Relaxed surfaces of CuAlSTe (I212121)

Miller indices refer to the conventional cell with roughly a = 5.6 Å, b = 5.6 Å, c = 11.3 Å. A slab's termination, or an adsorbate's site, needn't be the most stable one. Unless it was free, the lattice is the bulk crystal's, which may come from another functional.

A (110) slab (10 Al, 10 Cu, 10 S and 10 Te atoms), relaxed in r2SCAN+rVV10 with the first 16 atoms held:
40
Lattice="6.866 0 0 -2.2014 6.5036 0 0 0 32.3749" pbc="T T F"
S 3.987 0.773 13.134
Cu 6.094 1.789 13.187
S -0.485 4.11 13.24
Al 1.652 4.975 13.187
Te 0.618 0.862 15.133
Cu 3.11 1.47 15.188
Te 2.887 4.025 15.242
Al -1.516 4.787 15.188
S -0.544 4.028 17.136
S 4.051 0.862 17.241
Al 6.188 1.727 17.189
Cu 1.563 5.045 17.189
Te 2.953 4.117 19.135
Te 0.557 0.777 19.244
Al 3.021 1.539 19.189
Cu -1.421 4.725 19.189
Te 2.834 3.981 6.651
Te 0.513 0.834 7.017
Cu 2.706 1.809 7.882
Al 4.702 4.985 7.977
Cu 1.985 4.954 8.857
Al 6.193 1.785 9.102
S -0.491 4.069 9.204
S 4.089 0.812 9.304
Te 2.932 4.093 11.098
Te 0.526 0.801 11.207
Al 3.008 1.505 11.197
Cu -1.445 4.743 11.215
S 4.033 0.745 21.108
S -0.482 4.094 21.183
Al 1.658 4.942 21.204
Cu 6.165 1.752 21.319
Al -1.521 4.835 23.098
Te 0.804 0.896 23.222
Cu 3.422 1.453 23.241
Te 2.911 4.019 23.27
Al 5.74 1.888 24.558
Cu 1.293 5.325 24.725
S -0.616 4.045 24.997
S 3.991 0.885 25.37
